Relaxed structures: IrTa on amorphous HfSiO4

The learned potential PET-MAD made the oxide and the electrode by melting and quenching. DFT then relaxed the atoms toward forces of 0.1 eV/Å.

A periodic stack of oxide and electrode (Hf19Ir38O76Si19Ta37), relaxed in r2SCAN:
189
Lattice="10.5 0 0 0 10.5 0 0 0 26.4641" pbc="T T T"
O 7.039 4.99 0.049
Si 6.544 3.446 0.124
Si 3.386 3.917 0.125
O 3.019 5.513 0.089
Si 6.279 6.444 0.122
Si 2.685 9.685 0.311
O 7.198 7.639 0.636
O 10.231 5.774 0.902
Si 3.535 6.842 0.893
O 6.38 10.488 0.945
Si 10.221 10.012 1.075
O 3.725 0.038 1.214
O 5.071 6.437 1.232
O 1.32 9.695 1.212
O 7.099 2.79 1.479
O 3.096 3.38 1.624
O 9.33 8.897 1.764
O 10.042 0.909 1.933
Si 5.115 0.172 2.048
Hf 7.41 8.864 2.186
O 2.79 7.188 2.255
O 0.008 3.245 2.365
Hf 8.58 2.387 2.653
Hf 10.305 5.157 2.777
O 5.019 1.476 2.999
O 5.392 9.396 3.046
Si 2.971 3.819 3.162
O 7.85 0.223 3.27
O 8.442 4.365 3.327
O 1.847 4.962 3.315
Hf 0.916 1.438 3.395
O 7.649 7.73 3.747
O 4.362 4.161 3.932
O 2.591 2.435 3.965
O 0.463 6.928 4.166
Hf 2.558 6.947 4.176
O 7.464 2.311 4.411
O 4.637 7.192 4.53
O 0.985 10.46 4.548
O 9.999 2.199 4.603
Si 7.462 0.691 4.759
Hf 4.683 2.12 4.879
O 2.66 8.652 5.229
O 9.79 5.046 5.303
Si 7.606 7.49 5.324
Hf 4.705 9.128 5.261
O 5.987 0.467 5.371
Hf 7.996 4.1 5.371
O 7.042 5.955 5.514
O 3.584 0.537 5.597
Hf 4.951 5.444 5.607
Si 10.309 6.532 5.605
O 2.89 5.641 5.7
O 8.63 0.389 5.839
O 5.964 3.589 5.799
O 9.098 7.552 5.946
O 6.655 8.602 6.038
Si 9.669 1.618 6.126
Hf 1.931 10.233 6.35
O 0.558 1.235 6.81
O 8.849 2.849 6.852
O 0.822 6.51 6.872
Ir 4.7 3.809 7.717
Ta 2.717 5.409 7.702
Ir 3.816 8.171 7.849
Ta 6.353 9.383 8.051
Ir 5.967 6.216 8.341
Ta 0.021 6.67 8.722
Ir 10.047 9.179 8.694
Ir 0.594 1.325 9.021
Ta 8.723 3.013 9.048
Ir 8.172 0.445 9.112
Ta 3.079 2.441 9.069
Ir 6.005 2.037 9.235
Ir 1.049 4.077 9.258
Ir 8.36 5.525 9.252
Ta 1.991 9.423 9.338
Ir 7.731 8.043 9.493
Ir 4.426 10.294 9.753
Ta 4.922 4.681 10.128
Ir 2.566 6.491 10.107
Ta 4.978 7.69 10.13
Ir 0.465 7.96 10.958
Ir 7.125 3.992 11.083
Ta 9.855 10.465 11.122
Ta 6.67 9.902 11.156
Ir 2.21 0.936 11.289
Ir 10.473 2.657 11.279
Ta 4.733 1.856 11.386
Ta 9.977 5.276 11.354
Ta 2.402 4.095 11.559
Ir 7.758 1.59 11.654
Ta 2.952 8.592 11.855
Ir 8.556 8.261 12.224
Ir 4.366 6.137 12.3
Ta 7.154 6.064 12.662
Ir 1.634 6.295 12.767
Ir 5.833 8.328 12.944
Ta 8.678 3.328 13.302
Ir 0.396 1.077 13.389
Ta 0.403 8.827 13.393
Ir 5.686 0.948 13.606
Ir 3.258 2.641 13.588
Ta 5.498 3.874 13.614
Ta 3.037 0.08 13.744
Ir 0.81 3.843 13.846
Ir 9.678 6.149 13.838
Ta 8.282 0.174 13.867
Ir 3.27 7.929 14.35
Ta 2.924 5.159 14.913
Ir 5.392 6.359 14.982
Ta 8.265 8.039 15.048
Ta 7.695 4.998 15.337
Ta 5.494 9.366 15.267
Ir 9.554 2.357 15.583
Ir 6.801 2.585 15.641
Ta 1.617 1.858 15.707
Ir 10.218 10.097 15.701
Ta 1.101 7.696 15.837
Ta 4.453 1.76 15.967
Ta 10.468 4.974 16.161
Ir 2.743 10.008 16.287
Ta 7.749 0.154 16.884
Ta 5.536 4.589 16.985
Ta 3.783 7.46 16.99
Ir 2.181 5.437 17.342
Ta 6.538 7.904 17.471
Ir 8.335 6.057 17.591
Ir 3.451 3.218 17.713
Ir 5.213 10.21 17.724
Ta 8.355 3.216 17.752
Ir 0.697 2.997 17.902
Ta 9.468 8.292 18.032
Ta 10.468 0.546 18.055
Ir 1.692 8.536 18.225
Ta 2.805 0.823 18.612
Ta 5.848 1.928 18.72
Si 8.052 5.267 19.743
O 8.488 3.597 19.788
O 9.692 8.204 19.955
O 10.038 0.846 20.149
Hf 10.319 2.928 20.321
O 6.572 5.29 20.439
O 2.572 1.165 20.533
O 6.123 2.071 20.798
O 9.241 5.7 20.844
Si 9.819 7.194 21.213
O 7.64 10.487 21.169
Si 9.135 0.532 21.492
O 3.87 3.348 21.489
Si 2.709 2.291 21.677
O 0.856 7.018 21.693
Si 6.374 0.784 21.833
Hf 5.629 4.24 21.769
O 1.267 3.163 21.864
O 9.078 2.133 21.977
O 4.998 10.497 22.089
O 8.942 7.771 22.433
O 9.835 10.21 22.643
O 4.662 5.571 22.898
O 7.096 4.001 23.046
O 6.46 7.503 22.965
O 1.827 9.381 23.036
O 2.765 1.613 23.174
O 6.958 1.197 23.348
Hf 1.82 7.338 23.349
O 3.849 7.95 23.515
Hf 3.613 10.215 23.505
Si 5.123 6.917 23.642
Si 7.902 7.805 23.655
Hf 8.391 2.823 23.792
Hf 1.17 3.336 24.038
O 1.325 5.488 24.167
O 0.002 1.741 24.281
Hf 0.37 10.203 24.319
O 7.724 9.218 24.449
O 9.766 4.155 24.55
O 8.417 6.69 24.719
O 0.47 7.897 24.732
O 4.98 10.345 24.945
O 5.483 6.7 25.202
Hf 6.777 0.213 25.276
O 2.287 10.348 25.344
Hf 10.152 6.061 25.381
O 7.261 2.392 25.512
O 2.41 3.207 25.54
O 9.771 10.273 26.02
O 4.943 3.488 26.302
O 3.257 8.183 26.457

A periodic stack of oxide and electrode (Hf19Ir38O76Si19Ta37), relaxed in r2SCAN:
189
Lattice="10.5 0 0 0 10.5 0 0 0 26.1244" pbc="T T T"
O 5.785 6.96 0.135
Si 1.904 7.601 0.08
O 6.181 1.399 0.18
Hf 5.663 3.417 0.207
O 8.996 8.472 0.261
O 4.067 0.109 0.365
O 9.288 0.828 0.549
O 6.371 9.438 0.746
O 4.218 4.907 0.836
O 1.863 8.944 1.03
Si 5.49 0.256 1.143
Hf 2.319 0.574 1.324
O 9.188 6.25 1.437
Si 5.844 8.009 1.378
O 2.18 6.54 1.463
O 0.503 4.058 1.635
O 3.005 2.392 1.666
Hf 2.401 4.289 1.749
O 4.407 8.211 2.041
O 6.053 3.584 2.141
Si 9.486 0.994 2.155
O 6.98 7.581 2.399
Hf 8.774 8.246 2.488
O 0.587 0.761 2.614
Hf 9.327 4.423 2.56
O 5.416 0.471 2.723
O 8.998 2.447 2.658
O 8.723 10.194 2.763
Hf 2.57 7.954 2.855
O 2.817 10.093 3.314
O 0.525 8.193 3.357
Si 6.09 4.369 3.533
O 5.26 5.777 3.493
O 2.627 4.453 3.704
O 7.655 4.755 3.902
O 10.283 5.201 4.098
O 3.343 7.162 4.51
O 8.781 7.965 4.468
Hf 4.837 10.168 4.472
Hf 1.463 0.493 4.639
Si 4.951 6.856 4.704
O 5.551 8.377 4.678
O 1.344 2.425 4.767
Si 10.296 8.295 4.814
O 5.723 3.5 4.868
Si 2.172 3.762 5.067
O 0.263 9.66 5.544
Si 10.451 5.569 5.637
O 3.175 0.174 5.729
O 5.919 0.694 5.718
O 0.362 7.151 5.853
O 5.69 6.073 5.963
Hf 7.259 4.44 6.088
O 1.283 4.745 6.098
O 3.316 3.539 6.192
O 9.129 5.262 6.498
Hf 5.051 2.605 6.766
O 7.259 2.57 6.874
Ta 7.113 0.325 7.393
Ta 2.785 10.479 7.74
Ta 2.642 4.868 7.895
Ta 0.399 8.269 7.852
Ta 5.431 5.741 7.969
Ir 2.993 7.418 8.12
Ir 1.207 1.964 8.202
Ir 8.429 8.922 8.449
Ta 8.69 6.074 8.463
Ir 4.932 0.796 8.837
Ta 5.009 8.649 8.931
Ta 7.394 2.512 9.015
Ir 4.659 3.59 9.254
Ir 0.671 6.288 9.329
Ta 9.907 0.724 9.351
Ir 9.656 3.551 9.581
Ir 6.811 7.087 9.772
Ir 1.659 9.165 9.904
Ir 2.083 3.997 10.211
Ta 2.498 1.462 10.335
Ta 7.04 10.206 10.316
Ta 3.183 6.517 10.562
Ta 9.735 8.385 10.685
Ta 6.841 4.594 10.83
Ir 9.19 5.878 11.037
Ta 5.306 1.905 11.318
Ir 4.156 8.748 11.353
Ta 8.142 1.87 11.676
Ir 0.483 0.585 11.801
Ta 0.226 3.307 11.85
Ir 1.223 5.925 12.139
Ir 5.142 6.061 12.202
Ta 7.111 7.781 12.239
Ir 3.295 0.479 12.6
Ta 1.57 8.769 12.679
Ir 8.804 9.764 12.694
Ta 3.216 4.205 12.778
Ir 5.975 10.222 12.757
Ir 8.537 4.26 13.025
Ir 5.901 3.566 13.196
Ta 9.649 6.886 13.526
Ta 4.561 8.133 13.923
Ir 9.628 1.806 13.956
Ta 4.547 1.762 14.414
Ta 1.607 1.445 14.459
Ta 7.322 0.832 14.569
Ta 6.989 5.739 14.663
Ta 1.813 6.621 14.708
Ir 4.335 5.612 14.752
Ir 7.71 8.29 14.755
Ta 10.405 4.238 15.012
Ir 2.586 9.516 15.019
Ta 10.205 9.433 15.091
Ir 2.554 3.619 15.347
Ir 7.773 3.328 15.383
Ir 5.315 9.878 15.664
Ir 5.796 7.413 16.449
Ta 9.482 6.681 16.548
Ta 9.433 1.445 16.604
Ir 3.593 1.229 16.828
Ir 6.21 1.613 16.849
Ta 5.02 4.118 16.765
Ir 7.923 9.988 16.835
Ir 1.223 8.065 16.947
Ir 1.101 0.264 17.051
Ir 1.196 5.378 17.063
Ir 7.289 5.21 17.372
Ir 3.497 6.393 17.434
Ta 3.683 8.992 17.414
Ir 9.576 3.817 17.454
Ta 1.444 2.793 17.608
Ir 7.842 7.771 18.127
Ta 9.916 9.232 18.233
Ta 7.427 2.951 18.491
Ta 5.739 6.484 18.779
Si 3.787 1.973 18.918
O 4.684 3.352 19.281
O 2.226 2.563 19.508
Si 3.05 7.07 19.569
O 3.304 8.77 19.668
O 4.298 1.11 20.298
O 7.1 2.814 20.508
O 4.553 6.75 20.533
O 1.913 6.514 20.607
O 9.947 2.223 21.183
Hf 5.104 2.886 21.216
Hf 3.75 9.883 21.339
Hf 1.369 2.299 21.373
O 1.833 0.336 21.607
O 8.019 0.068 21.787
O 5.643 9.377 21.793
Si 1.263 5.812 21.909
O 6.688 5.998 21.878
Hf 8.206 2.003 22.025
O 1.553 4.229 22.045
Si 5.123 6.239 22.001
O 4.524 4.718 22.081
O 10.222 6.197 22.079
O 3.41 2.542 22.318
O 2.505 8.591 22.395
Si 7.105 9.447 22.505
O 6.053 1.878 22.728
O 7.958 8.113 22.763
Hf 8.43 6.187 22.883
O 8.389 3.966 23.192
O 4.525 7.207 23.174
O 2.183 6.16 23.263
O 3.708 0.054 23.487
O 1.094 1.936 23.499
Si 2.953 7.577 23.624
Hf 1.57 10.316 23.586
Hf 3.314 3.985 23.668
O 10.184 9.923 24.07
O 6.832 9.99 24.098
O 8.371 1.657 24.171
Hf 5.244 0.897 24.28
Si 8.564 3.221 24.645
O 5.002 4.987 24.653
O 2.119 8.588 24.706
O 8.654 6.259 24.844
O 4.401 2.614 24.863
Si 0.973 2.555 25.013
O 2.036 3.762 25.245
Hf 8.668 10.229 25.19
O 10.051 3.273 25.266
O 3.272 6.859 25.381
O 1.397 1.138 25.746
O 7.492 3.752 25.723
O 0.521 6.912 25.706
Si 4.584 6.004 25.822
Si 9.453 6.907 26.064

A periodic stack of oxide and electrode (Hf19Ir38O76Si19Ta37), relaxed in r2SCAN:
189
Lattice="10.5 0 0 0 10.5 0 0 0 27.1119" pbc="T T T"
O 9.632 3.625 0.064
O 4.241 10.048 0.084
Si 9.261 8.954 0.343
O 2.254 3.244 0.447
O 8.933 0.044 0.604
Hf 7.896 4.264 0.679
O 5.914 7.716 0.68
O 1.765 0.467 0.953
O 4.654 1.867 1.143
Hf 0.489 4.479 1.157
O 3.022 7.95 1.25
O 7.524 2.269 1.573
Si 7.972 0.682 1.727
O 9.116 8.101 1.701
Hf 5.091 9.087 1.851
O 6.561 10.402 1.887
Hf 2.511 1.924 1.996
O 6.177 4.564 2.022
O 9.165 5.229 1.955
O 1.058 6.291 2.405
O 0.809 2.974 2.54
Si 2.318 7.337 2.602
Hf 5.747 2.638 2.804
O 3.734 10.169 3
O 8.837 0.552 3.13
Hf 9.53 6.856 3.153
O 1.572 8.674 3.25
O 3.782 2.974 3.373
Hf 5.755 5.925 3.54
O 3.55 6.739 3.521
O 5.831 8.122 3.454
O 1.69 0.913 3.763
O 7.635 6.455 3.876
Si 2.413 9.947 3.916
O 6.081 1.487 4.299
O 9.035 8.561 4.333
O 8.86 3.147 4.431
Hf 0.138 2.246 4.454
O 6.234 3.983 4.511
Si 8.9 10.169 4.503
O 1.44 3.779 4.985
O 9.994 5.918 5.04
Hf 6.976 8.111 5.178
O 10.073 0.427 5.286
O 7.497 10.104 5.329
Hf 3.336 3.198 5.396
Si 7.571 3.445 5.364
O 2.689 9.447 5.434
O 5.59 6.595 5.465
O 1.649 7.293 5.788
Hf 3.767 7.534 5.758
O 3.901 1.282 5.853
O 3.529 5.166 5.885
Hf 5.91 0.738 6.174
O 5.274 9.098 6.242
O 7.863 4.736 6.312
Hf 1.359 5.395 6.274
Si 8.988 5.868 6.317
O 7.523 2.198 6.45
O 8.233 7.271 6.694
Ta 1.421 8.931 7.238
Ir 0.464 1.167 7.251
O 10.108 5.488 7.432
Ta 2.937 1.051 7.611
Ta 4.134 4.859 8.013
Ir 2.066 3.334 8.189
Ta 8.639 1.862 8.288
Ir 3.13 7.219 8.315
Ta 4.918 9.087 8.404
Ir 5.219 2.228 8.46
Ta 7.997 8.033 8.659
Ir 7.126 10.424 8.943
Ir 7.596 4.091 9.04
Ir 10.013 9.718 8.95
Ta 0.037 4.618 9.253
Ir 5.775 6.852 9.353
Ir 2.322 9.754 9.516
Ir 0.784 7.372 9.612
Ta 0.693 1.509 10.027
Ir 2.496 5.241 10.173
Ta 3.447 2.497 10.306
Ir 5.198 4.436 10.456
Ir 4.748 0.104 10.586
Ta 6.684 2.201 10.642
Ta 7.727 5.785 10.902
Ta 3.362 7.653 10.936
Ir 8.823 0.625 11.01
Ir 9.112 8.177 11.048
Ta 6.524 8.695 11.147
Ta 9.236 3.353 11.323
Ta 0.866 9.447 11.661
Ta 0.347 6.214 11.851
Ta 1.285 3.47 12.183
Ir 2.624 1.128 12.401
Ta 3.599 5.011 12.46
Ir 5.367 6.915 12.598
Ir 6.609 0.239 12.673
Ir 6.778 4.366 12.847
Ir 0.03 1.28 13.002
Ta 4.996 2.224 12.968
Ir 8.037 6.959 13.209
Ta 4.295 9.602 13.224
Ir 2.473 7.633 13.325
Ta 8.858 9.583 13.446
Ta 8.049 2.213 13.624
Ta 9.358 4.918 14.061
Ir 1.417 5.243 14.27
Ir 10.469 7.641 14.326
Ir 3.295 3.343 14.49
Ta 1.399 9.919 14.536
Ta 4.248 6.036 14.89
Ta 6.53 8.139 14.958
Ir 3.708 0.782 15.164
Ta 0.856 2.641 15.171
Ta 6.346 0.45 15.314
Ir 6.921 5.428 15.405
Ir 9.285 0.8 15.471
Ta 5.558 3.307 15.681
Ir 3.81 8.583 15.836
Ir 8.935 3.462 16.221
Ta 1.675 7.207 16.341
Ta 9.621 8.977 16.458
Ir 9.636 6.158 16.574
Ir 2.792 4.812 16.754
Ir 1.572 9.97 17.009
Ta 5.056 6.661 17.264
Ir 7.482 7.496 17.264
Ir 2.798 2.12 17.384
Ir 0.262 1.756 17.544
Ir 6.702 9.869 17.543
Ta 4.19 10.421 17.581
Ta 0.492 4.411 17.716
Ta 8.259 1.497 17.768
Ta 7.246 4.773 17.773
Ir 5.79 2.07 17.867
Ta 4.23 3.877 18.585
O 0.701 4.936 19.943
O 3.344 3.876 20.445
O 8.671 4.295 20.432
O 9.026 6.917 20.437
O 7.922 9.748 20.518
Si 9.743 5.5 20.665
Si 2.007 4.649 21.013
O 5.719 0.76 21.224
O 8.151 1.832 21.199
O 6.263 3.731 21.266
Si 7.304 0.446 21.397
Hf 4.801 2.5 21.527
Si 7.828 3.393 21.505
O 2.474 6.086 21.553
Hf 8.173 8.186 21.723
O 1.494 3.674 22.209
O 10.218 5.509 22.197
O 6.512 7.455 22.491
O 2.486 8.534 22.497
O 2.836 1.548 22.806
Si 2.6 6.982 22.902
O 7.6 10.289 22.913
O 8.247 3.751 23.027
O 9.536 7.863 23.124
O 3.95 3.739 23.187
O 5.898 2.126 23.43
Si 2.457 3.059 23.353
Si 10.212 6.446 23.521
Hf 2.977 10.133 23.506
O 4.091 6.721 23.551
Si 5.706 6.851 23.753
O 1.316 6.587 23.878
O 4.83 9.842 23.887
O 6.363 5.309 23.959
Hf 6.322 0.435 24.343
Si 7.895 4.637 24.344
O 9.157 5.652 24.533
O 1.917 3.303 24.846
Hf 5.23 3.555 24.839
O 6.061 7.573 25.147
O 2.202 9.884 25.183
O 7.268 3.643 25.506
O 4.455 1.841 25.614
O 3.947 4.572 25.92
Si 2.404 4.16 26.2
O 6.47 0.64 26.325
O 8.133 8.427 26.397
O 1.396 5.327 26.646
Si 6.887 7.391 26.562
O 7.432 5.888 26.742
Si 4.97 0.971 26.909
O 0.257 8.767 26.911
Hf 2.114 9.378 27.092
